Relaxed structures: Fm-3m NbN(100) on I4/mmm Ba2HfS4(001)

5 cells of NbN(100) on 2 of Ba2HfS4(001), with [031] along [1-10]; the film is strained by +0.0% and +0.0% in the plane and +0.3% along its normal. The learned potential PET-MAD placed the film on the substrate, for up to three pairs of terminations. DFT then relaxed up to 6 Å on each side of the interface, with the rest of the substrate held and the rest of the film rigid, and the same atoms of each slab alone.

The interface (12 Ba, 6 Hf, 30 N, 30 Nb and 24 S atoms), relaxed in r2SCAN+rVV10:
102
Lattice="4.9221 4.9221 0 -4.9221 4.9221 0 0 0 48" pbc="T T F"
S -0.003 4.919 6.687
S 4.919 4.919 6.687
Ba -2.458 2.459 7.106
Ba -2.458 7.381 7.106
S 0.004 2.459 9.247
Hf -4.921 4.92 9.206
S -2.46 4.919 9.246
Hf 0.001 4.92 9.206
S 2.462 4.919 9.246
S 0.004 7.381 9.247
Ba -2.461 2.461 11.481
Ba 2.461 2.461 11.481
S 0 0 11.799
S 0 4.922 11.799
S -2.461 2.461 14.555
S 2.461 2.461 14.555
Ba 0 0 14.874
Ba 0 4.922 14.874
Hf -2.461 2.461 17.111
S 0 2.461 17.111
Hf 2.461 2.461 17.111
S -2.461 4.922 17.111
S 2.461 4.922 17.111
S 0 7.383 17.111
Ba 0 0 19.349
Ba 0 4.922 19.349
S -2.461 2.461 19.668
S 2.461 2.461 19.668
S 0 0 22.424
S 0 4.922 22.424
Ba -2.461 2.461 22.742
Ba 2.461 2.461 22.742
S 2.464 4.923 24.836
S 0.005 7.38 24.938
S 0.001 2.461 25.02
Hf 0.006 4.936 24.987
Hf -0.004 9.829 24.99
S -2.46 4.921 25.123
Ba 2.436 2.635 27.15
Ba 2.5 7.213 27.202
S 4.675 4.797 27.538
S 0.261 5.01 27.538
N 1.968 3.488 30.009
N 2.813 6.569 30.032
N -1.183 4.483 30.114
N -3.983 5.649 30.117
N -0.109 7.448 30.134
Nb 3.947 4.614 30.246
Nb 0.834 5.392 30.227
Nb -0.075 2.641 30.344
Nb -3.201 3.661 30.406
Nb -2.002 6.447 30.416
Nb 1.689 3.64 32.24
Nb 2.914 6.402 32.21
Nb -0.968 4.541 32.344
Nb -4.1 5.395 32.373
N 0.911 5.669 32.426
N -2.098 6.534 32.439
Nb -0.072 7.615 32.364
N -0.122 2.469 32.454
N -2.921 3.486 32.469
N 3.704 4.467 32.452
N 1.717 3.53 34.505
N 2.878 6.354 34.538
N -1.059 4.709 34.571
N -4.042 5.496 34.636
Nb 0.95 5.485 34.638
N 0.07 7.472 34.594
Nb -0.299 2.621 34.675
Nb -2.845 3.505 34.674
Nb 3.77 4.339 34.682
Nb -2.033 6.709 34.662
N -0.068 2.578 36.796
N -3.022 3.562 36.796
Nb 1.9 3.562 36.796
Nb -1.053 4.547 36.796
N 3.869 4.547 36.796
Nb -4.006 5.531 36.796
N 0.916 5.531 36.796
N -2.037 6.515 36.796
Nb 2.885 6.515 36.796
Nb -0.068 7.5 36.796
N 1.905 3.567 38.959
N -1.048 4.551 38.959
N -4.001 5.536 38.959
N 2.889 6.52 38.959
N -0.064 7.505 38.959
Nb -0.065 2.583 39.149
Nb -3.018 3.568 39.149
Nb 3.873 4.552 39.149
Nb 0.92 5.537 39.149
Nb -2.033 6.521 39.149
Nb 1.903 3.563 41.071
Nb -1.05 4.548 41.071
Nb -4.003 5.532 41.071
Nb 2.888 6.517 41.071
Nb -0.066 7.501 41.071
N -0.064 2.579 41.348
N -3.017 3.563 41.348
N 3.874 4.548 41.348
N 0.921 5.532 41.348
N -2.032 6.517 41.348

The strained slab of Fm-3m NbN(100) alone (30 N and 30 Nb atoms), relaxed in r2SCAN+rVV10:
60
Lattice="4.9221 4.9221 0 -4.9221 4.9221 0 0 0 25.6" pbc="T T F"
N -1.164 4.275 7.1
N -4.077 5.323 7.147
N -0.101 7.196 7.124
N 1.878 3.293 7.177
N 2.815 6.236 7.277
Nb -0.129 2.368 7.478
Nb -3.14 3.352 7.453
Nb 3.86 4.253 7.487
Nb 0.81 5.174 7.485
Nb -2.058 6.27 7.463
Nb -0.993 4.227 9.424
Nb -4.131 5.095 9.405
Nb -0.104 7.355 9.428
N -2.961 3.257 9.537
Nb 1.697 3.349 9.474
N -2.111 6.23 9.505
Nb 2.92 6.244 9.465
N -0.065 2.189 9.582
N 3.673 4.242 9.609
N 0.889 5.408 9.57
N -1.124 4.107 11.648
N -3.936 5.289 11.64
N 1.815 3.295 11.742
N 2.627 6.268 11.694
N -0.148 7.391 11.662
Nb -0.206 2.101 11.795
Nb -3.124 3.344 11.768
Nb 3.83 4.475 11.803
Nb 0.639 5.31 11.789
Nb -1.915 6.186 11.76
N -0.139 2.281 13.908
N -3.092 3.265 13.908
Nb 1.83 3.265 13.908
Nb -1.123 4.25 13.908
N 3.799 4.25 13.908
Nb -4.077 5.234 13.908
N 0.845 5.234 13.908
N -2.108 6.218 13.908
Nb 2.814 6.218 13.908
Nb -0.139 7.203 13.908
N 1.835 3.27 16.071
N -1.119 4.254 16.071
N -4.072 5.239 16.071
N 2.819 6.223 16.071
N -0.134 7.208 16.071
Nb -0.135 2.286 16.261
Nb -3.088 3.271 16.261
Nb 3.803 4.255 16.261
Nb 0.849 5.24 16.261
Nb -2.104 6.224 16.261
Nb 1.833 3.267 18.183
Nb -1.121 4.251 18.183
Nb -4.074 5.236 18.183
Nb 2.817 6.22 18.183
Nb -0.136 7.204 18.183
N -0.134 2.282 18.459
N -3.087 3.267 18.459
N 3.804 4.251 18.459
N 0.85 5.236 18.459
N -2.103 6.22 18.459
